Relaxed structures from a DFT study of interstitial F in a stack of monoclinic HfO2(010) between TiN(001) electrodes

They can include metastable forms and reference structures, such as a clean host or a free molecule. Learned potentials proposed many of the starting structures, and made any amorphous part.

A periodic cell (FHf56N60O112Ti60), relaxed in r2SCAN:
289
Lattice="10.59 0 0 3.6134 10.0883 0 0.1023 0.1834 29.9502" pbc="T T T"
Ti 7.39 0.607 0.019
N 5.311 1.035 0.016
Ti 5.704 3.124 0.009
Ti 1.487 4.077 0.044
N 12.425 6.118 0.005
Ti 6.28 7.37 -0.001
N 10.718 8.624 0.044
N 9.419 0.206 0.056
Ti 9.704 2.321 0.053
Ti 12.7 8.21 0.149
Ti 4.478 9.804 0.051
N 5.644 3.151 1.986
Ti 3.569 3.596 2.019
Ti 9.433 0.235 2.148
N 7.383 0.634 2.11
Ti 5.319 1.012 2.092
N 3.269 1.462 2.052
Ti 1.213 1.877 2.077
N 9.752 2.33 2.102
Ti 7.713 2.746 2.072
N 1.525 3.994 2.09
Ti 10.072 4.448 2.085
N 8.016 4.846 2.061
Ti 5.961 5.273 2.067
N 3.898 5.682 2.064
Ti 12.429 6.087 2.123
N 10.383 6.524 2.108
Ti 8.331 6.936 2.081
N 6.275 7.351 2.067
Ti 4.222 7.768 2.075
N 12.744 8.202 2.119
N 8.628 9.026 2.102
Ti 6.577 9.443 2.105
N 4.513 9.872 2.103
Ti 10.671 8.609 2.151
Ti 5.646 3.156 3.929
N 9.434 0.224 4.227
N 5.322 1.016 4.182
Ti 3.28 1.471 4.19
N 1.211 1.897 4.191
Ti 9.733 2.333 4.21
N 7.672 2.74 4.242
N 3.589 3.565 4.174
Ti 1.535 3.992 4.18
N 10.068 4.421 4.225
Ti 8.018 4.821 4.193
N 5.957 5.24 4.204
Ti 3.903 5.654 4.21
N 12.441 6.095 4.238
N 8.333 6.93 4.22
Ti 6.27 7.37 4.169
N 4.215 7.774 4.202
Ti 12.745 8.2 4.235
Ti 8.646 9.009 4.208
N 6.574 9.453 4.223
Ti 4.517 9.879 4.206
Ti 7.374 0.654 4.252
Ti 10.379 6.516 4.265
N 10.693 8.623 4.257
F 5.395 2.816 5.862
Ti 6.003 5.381 6.233
Ti 9.452 0.233 6.315
Ti 5.316 0.846 6.331
N 3.285 1.466 6.306
Ti 1.24 1.907 6.283
N 9.722 2.331 6.334
Ti 3.467 3.61 6.34
N 1.522 4.007 6.33
N 8.108 4.906 6.271
Ti 4.225 7.744 6.329
N 12.759 8.202 6.343
N 8.632 8.978 6.336
N 4.524 9.877 6.317
N 7.383 0.666 6.357
Ti 7.658 2.812 6.437
Ti 10.097 4.42 6.392
N 3.951 5.647 6.358
Ti 12.479 6.087 6.366
N 10.405 6.522 6.364
Ti 8.333 6.959 6.414
N 6.266 7.369 6.353
Ti 10.69 8.621 6.387
Ti 6.571 9.43 6.353
N 6.316 3.928 7.442
Ti 7.433 0.726 8.425
Ti 3.292 1.525 8.373
N 1.25 1.904 8.362
Ti 9.808 2.25 8.396
Ti 1.565 3.939 8.408
Ti 7.783 4.743 8.438
Ti 10.423 6.485 8.397
N 4.208 7.787 8.424
Ti 12.838 8.246 8.39
Ti 8.622 9.123 8.393
Ti 4.54 9.914 8.384
N 9.49 0.208 8.468
N 5.365 1.077 8.451
N 3.634 3.542 8.473
Ti 3.913 5.614 8.471
Ti 6.175 7.335 8.488
N 7.82 2.63 8.641
N 10.038 4.415 8.578
N 12.451 6.121 8.563
N 8.345 6.923 8.568
N 10.686 8.64 8.561
N 6.588 9.452 8.559
Ti 5.649 3.017 8.977
N 5.853 5.476 9.152
O 3.225 1.408 10.422
O 9.986 2.208 10.488
O 4.543 9.892 10.468
O 7.755 0.599 10.559
O 12.028 4.222 10.597
O 8.034 4.925 10.618
O 3.687 5.351 10.598
O 6.437 7.48 10.643
O 12.684 8.308 10.577
O 10.45 6.586 10.693
Hf 8.333 6.901 10.723
Hf 10.67 8.922 10.73
O 8.627 9.009 10.709
Hf 9.964 4.113 10.765
Hf 6.466 9.575 10.812
O 5.285 3.288 10.864
Hf 12.572 6.284 10.927
Hf 9.729 0.323 11.189
Hf 5.628 5.309 11.283
Hf 3.171 3.124 11.391
O 4.946 6.757 12.51
O 1.651 2.649 12.694
O 9.693 4.206 12.814
O 10.999 9.007 12.803
O 9.302 1.422 12.938
O 4.169 1.715 12.911
O 4.053 4.262 12.918
O 6.711 4.423 12.937
O 12.474 6.154 12.907
O 8.525 6.848 12.88
O 3.325 9.169 12.88
O 6.281 9.357 12.862
Hf 4.78 8.12 13.8
Hf 10.727 2.743 13.865
Hf 5.431 3.051 13.854
Hf 9.909 7.842 14.014
Hf 8.247 5.044 14.138
Hf 3.752 0.304 14.284
Hf 2.903 5.235 14.333
Hf 12.68 10.006 14.31
O 5.566 1.219 14.904
O 9.99 6.136 14.947
O 10.75 1.058 15.002
O 4.518 6.305 15.023
O 1.514 3.839 15.232
O 8.598 8.864 15.173
O 6.843 3.772 15.349
O 9.446 3.732 15.393
O 4.23 3.753 15.426
O 11.246 8.771 15.399
O 5.989 8.899 15.381
O 3.319 8.743 15.471
O 7.306 6.273 15.603
O 8.173 1.165 15.735
O 2.816 1.277 15.7
O 12.581 6.233 15.856
Hf 6.455 0.176 16.404
Hf 5.604 5.211 16.381
Hf 10.888 5.132 16.451
Hf 4.73 10.188 16.49
Hf 7.315 7.938 16.817
Hf 2.881 2.948 16.883
Hf 8.17 2.905 16.851
Hf 12.618 7.935 16.935
O 1.151 1.877 17.526
O 6.441 1.857 17.533
O 5.633 6.915 17.526
O 10.863 6.882 17.557
O 8.748 9.32 17.793
O 4.313 4.327 17.902
O 9.598 4.283 17.908
O 1.663 4.304 17.971
O 6.952 4.313 17.964
O 3.464 9.345 17.951
O 11.389 9.349 18.011
O 6.122 9.35 17.981
O 3.8 1.867 18.325
O 8.235 6.89 18.323
O 9.072 1.848 18.36
O 2.954 6.9 18.401
Hf 5.542 2.936 19.012
Hf 10.811 2.905 19.025
Hf 4.697 7.943 19.041
Hf 9.955 7.952 19.005
Hf 3.785 0.128 19.43
Hf 8.236 5.145 19.446
Hf 9.06 0.124 19.465
Hf 2.962 5.156 19.468
O 5.53 1.18 20.107
O 10.806 1.175 20.101
O 4.696 6.203 20.113
O 9.964 6.221 20.122
O 1.532 3.773 20.466
O 6.831 3.758 20.479
O 5.959 8.83 20.473
O 8.603 8.833 20.539
O 11.245 8.81 20.509
O 4.188 3.77 20.58
O 9.463 3.757 20.566
O 3.317 8.821 20.573
O 2.881 1.168 20.908
O 7.304 6.219 20.895
O 8.163 1.164 20.976
O 12.647 6.216 20.956
Hf 6.423 0.141 21.613
Hf 1.121 0.164 21.593
Hf 5.619 5.153 21.61
Hf 10.897 5.16 21.577
Hf 2.903 2.864 22.047
Hf 7.313 7.933 21.997
Hf 12.627 7.957 22.03
Hf 8.228 2.871 22.11
O 1.162 1.883 22.683
O 10.933 6.846 22.75
O 5.582 6.899 22.708
O 6.462 1.812 22.822
O 9.613 4.36 23.035
O 1.752 4.275 23.095
O 4.323 4.296 23.109
O 6.947 4.262 23.101
O 11.407 9.323 23.125
O 3.449 9.415 23.06
O 6.124 9.355 23.076
O 8.73 9.355 23.087
O 8.252 6.872 23.431
O 9.275 1.842 23.539
O 3.74 1.841 23.602
O 2.953 6.977 23.589
Hf 10.886 3.057 24.205
Hf 9.942 7.914 24.164
Hf 4.71 8.118 24.164
Hf 5.468 2.909 24.269
Hf 3.002 5.224 24.542
Hf 8.176 5.16 24.592
Hf 7.34 10.083 24.633
Hf 12.622 10.116 24.651
O 5.196 1.255 25.526
O 11.862 4.793 25.46
O 4.738 6.558 25.524
O 0.895 1.82 25.619
O 9.372 3.777 25.625
O 6.799 3.927 25.595
O 9.625 6.351 25.573
O 8.555 8.72 25.588
O 11.153 8.883 25.569
O 5.864 9.069 25.616
O 7.957 1.36 25.742
O 4.133 3.957 25.703
O 3.296 8.863 25.691
Hf 9.999 10.147 26.614
Hf 6.037 5.424 26.921
Hf 10.526 4.849 27.042
Hf 7.916 2.851 27.206
Hf 8.497 7.26 27.224
Hf 4.556 8.109 27.217
Hf 1.157 1.802 27.603
Hf 3.715 3.714 27.742
O 8.137 5.051 27.721
O 6.437 7.356 27.743
O 3.183 1.786 27.77
O 5.836 3.481 27.85
O 4.112 5.9 27.83
O 9.881 2.774 27.869
O 1.643 4.008 27.865
O 10.394 6.641 27.915
O 4.489 9.971 27.928
O 7.365 1.046 28.038
O 8.911 9.141 27.971
N 4.28 7.967 29.729
Ti 3.394 1.522 29.944
N 1.29 2.033 29.871
N 7.818 2.943 29.854
N 3.69 3.756 29.854
N 10.172 4.624 29.917
Ti 8.137 5.047 29.945
N 6.065 5.457 29.917
Ti 3.995 5.954 29.918
Ti 10.506 6.725 29.922
N 8.425 7.126 29.851
Ti 8.76 9.244 29.941
N 6.678 9.622 29.945
